Relaxed structures: P63/mmc Ru(0001) on P4/mmm TiAl(101)

13 cells of Ru(0001) on 6 of TiAl(101), with [2-750] along [1-3-1]; the film is strained by +1.5% and −0.1% in the plane and −0.2% along its normal. The learned potential PET-MAD placed the film on the substrate, for up to three pairs of terminations. DFT then relaxed up to 6 Å on each side of the interface, with the rest of the substrate held and the rest of the film rigid, and the same atoms of each slab alone.

The interface (Al30Ru78Ti30), relaxed in r2SCAN+rVV10:
138
Lattice="8.4186 4.9365 0 -8.4186 4.9365 0 0 0 35.84" pbc="T T F"
Al -1.405 1.052 6.923
Al 1.401 1.052 6.923
Al -4.211 5.988 6.923
Al -1.405 5.988 6.923
Al 1.401 5.988 6.923
Al 4.207 5.988 6.923
Ti -5.614 3.506 7.045
Ti -2.808 3.506 7.045
Ti -0.002 3.506 7.045
Ti 2.805 3.506 7.045
Ti 5.611 3.506 7.045
Ti -0.002 8.443 7.045
Ti -0.001 0.156 9.325
Al -4.208 2.625 9.301
Al -1.402 2.625 9.301
Al 1.404 2.625 9.301
Al 4.21 2.625 9.301
Ti -5.614 5.093 9.325
Ti -2.807 5.093 9.325
Ti -0.001 5.093 9.325
Ti 2.805 5.093 9.325
Ti 5.611 5.093 9.325
Al -1.402 7.562 9.301
Al 1.404 7.562 9.301
Ti -2.806 1.746 11.614
Ti 0 1.746 11.614
Ti 2.806 1.746 11.614
Al -7.016 4.214 11.614
Al -4.209 4.214 11.614
Al -1.403 4.214 11.614
Al 1.403 4.214 11.614
Al 4.209 4.214 11.614
Al 7.016 4.214 11.614
Ti -2.806 6.683 11.614
Ti 0 6.683 11.614
Ti 2.806 6.683 11.614
Al 1.414 0.839 13.911
Al -1.395 0.856 13.929
Ti -2.811 3.323 13.937
Ti -0.018 3.328 13.897
Ti 2.795 3.322 13.894
Ti 5.63 3.332 13.905
Al -4.194 5.809 13.903
Al -1.406 5.805 13.914
Al 1.372 5.787 13.914
Al 4.198 5.797 13.927
Ti 0.006 8.248 13.914
Ti 2.799 8.226 13.938
Al 1.387 2.362 16.125
Al 4.215 2.605 16.133
Ti -5.505 4.934 16.21
Ti 2.69 4.955 16.219
Ti 5.579 5.022 16.225
Ti 0.034 9.781 16.243
Al -1.409 2.418 16.261
Al -4.186 2.528 16.262
Ti -0.047 4.822 16.258
Ti -2.759 5.039 16.254
Al 1.382 7.38 16.273
Al -1.418 7.487 16.267
Ru -0.468 1.017 18.358
Ru -1.077 3.633 18.45
Ru 6.026 3.926 18.383
Ru -3.703 4.327 18.403
Ru 3.519 4.726 18.414
Ru -6.328 5.17 18.412
Ru 0.898 5.563 18.392
Ru -1.721 6.225 18.424
Ru 5.379 6.644 18.41
Ru 2.804 7.397 18.405
Ru 0.179 8.175 18.419
Ru 1.511 2.921 18.491
Ru -4.333 6.922 18.473
Ru 2.566 1.707 20.53
Ru -0.016 2.471 20.524
Ru -2.611 3.224 20.533
Ru 4.517 3.584 20.535
Ru -5.222 3.994 20.527
Ru 1.93 4.388 20.542
Ru -7.815 4.749 20.528
Ru -0.648 5.129 20.534
Ru 6.455 5.487 20.499
Ru -3.243 5.86 20.525
Ru 3.863 6.263 20.51
Ru 1.28 7.039 20.534
Ru -1.309 7.769 20.541
Ru -0.444 0.957 22.621
Ru 1.5 2.854 22.64
Ru -1.089 3.608 22.627
Ru 6.042 3.988 22.619
Ru -3.68 4.362 22.616
Ru 3.456 4.748 22.624
Ru -6.272 5.132 22.623
Ru 0.861 5.515 22.629
Ru -1.733 6.267 22.627
Ru 5.394 6.642 22.621
Ru -4.322 7.017 22.634
Ru 2.801 7.408 22.631
Ru 0.21 8.168 22.631
Ru 2.567 1.706 24.763
Ru -0.023 2.466 24.763
Ru -2.614 3.225 24.763
Ru 4.51 3.605 24.763
Ru -5.204 3.985 24.763
Ru 1.919 4.364 24.763
Ru -7.794 4.744 24.763
Ru -0.671 5.124 24.763
Ru 6.452 5.504 24.763
Ru -3.261 5.883 24.763
Ru 3.862 6.263 24.763
Ru 1.272 7.023 24.763
Ru -1.318 7.782 24.763
Ru -0.452 0.95 26.908
Ru 1.491 2.849 26.908
Ru -1.099 3.608 26.908
Ru 6.024 3.988 26.908
Ru -3.69 4.367 26.908
Ru 3.434 4.747 26.908
Ru -6.28 5.127 26.908
Ru 0.843 5.507 26.908
Ru -1.747 6.266 26.908
Ru 5.376 6.646 26.908
Ru -4.337 7.026 26.908
Ru 2.786 7.405 26.908
Ru 0.196 8.165 26.908
Ru 2.564 1.703 28.954
Ru -0.026 2.463 28.954
Ru -2.616 3.222 28.954
Ru 4.507 3.602 28.954
Ru -5.207 3.982 28.954
Ru 1.917 4.361 28.954
Ru -7.797 4.741 28.954
Ru -0.673 5.121 28.954
Ru 6.45 5.5 28.954
Ru -3.264 5.88 28.954
Ru 3.86 6.26 28.954
Ru 1.269 7.019 28.954
Ru -1.321 7.779 28.954

The strained slab of P63/mmc Ru(0001) alone (Ru78), relaxed in r2SCAN+rVV10:
78
Lattice="8.4186 4.9365 0 -8.4186 4.9365 0 0 0 24" pbc="T T F"
Ru -0.438 0.957 6.772
Ru 1.505 2.855 6.772
Ru -1.085 3.614 6.772
Ru 6.039 3.994 6.772
Ru -3.675 4.374 6.772
Ru 3.448 4.754 6.772
Ru -6.266 5.134 6.772
Ru 0.858 5.513 6.772
Ru -1.733 6.274 6.772
Ru 5.391 6.653 6.772
Ru -4.323 7.033 6.772
Ru 2.801 7.412 6.772
Ru 0.21 8.171 6.772
Ru 2.574 1.713 8.801
Ru -0.016 2.472 8.801
Ru -2.607 3.232 8.801
Ru 4.517 3.611 8.801
Ru -5.197 3.991 8.801
Ru 1.926 4.371 8.801
Ru -7.787 4.751 8.801
Ru -0.664 5.13 8.801
Ru 6.46 5.51 8.801
Ru -3.254 5.89 8.801
Ru 3.869 6.269 8.801
Ru 1.279 7.029 8.801
Ru -1.311 7.788 8.801
Ru -0.431 0.956 10.92
Ru 1.512 2.855 10.92
Ru -1.078 3.614 10.92
Ru 6.045 3.994 10.92
Ru -3.669 4.374 10.92
Ru 3.455 4.753 10.92
Ru -6.259 5.133 10.92
Ru 0.864 5.513 10.92
Ru -1.726 6.272 10.92
Ru 5.397 6.652 10.92
Ru -4.316 7.032 10.92
Ru 2.807 7.411 10.92
Ru 0.217 8.171 10.92
Ru 2.572 1.71 13.054
Ru -0.018 2.47 13.054
Ru -2.609 3.229 13.054
Ru 4.515 3.609 13.054
Ru -5.199 3.989 13.054
Ru 1.925 4.368 13.054
Ru -7.789 4.748 13.054
Ru -0.666 5.128 13.054
Ru 6.458 5.507 13.054
Ru -3.256 5.887 13.054
Ru 3.867 6.267 13.054
Ru 1.277 7.026 13.054
Ru -1.313 7.786 13.054
Ru -0.447 0.954 15.199
Ru 1.496 2.852 15.199
Ru -1.094 3.612 15.199
Ru 6.029 3.991 15.199
Ru -3.685 4.371 15.199
Ru 3.439 4.751 15.199
Ru -6.275 5.131 15.199
Ru 0.849 5.51 15.199
Ru -1.742 6.27 15.199
Ru 5.382 6.65 15.199
Ru -4.332 7.029 15.199
Ru 2.791 7.409 15.199
Ru 0.201 8.168 15.199
Ru 2.57 1.707 17.245
Ru -0.021 2.466 17.245
Ru -2.611 3.226 17.245
Ru 4.512 3.606 17.245
Ru -5.201 3.985 17.245
Ru 1.922 4.365 17.245
Ru -7.792 4.745 17.245
Ru -0.668 5.125 17.245
Ru 6.455 5.504 17.245
Ru -3.259 5.884 17.245
Ru 3.865 6.264 17.245
Ru 1.274 7.023 17.245
Ru -1.316 7.783 17.245
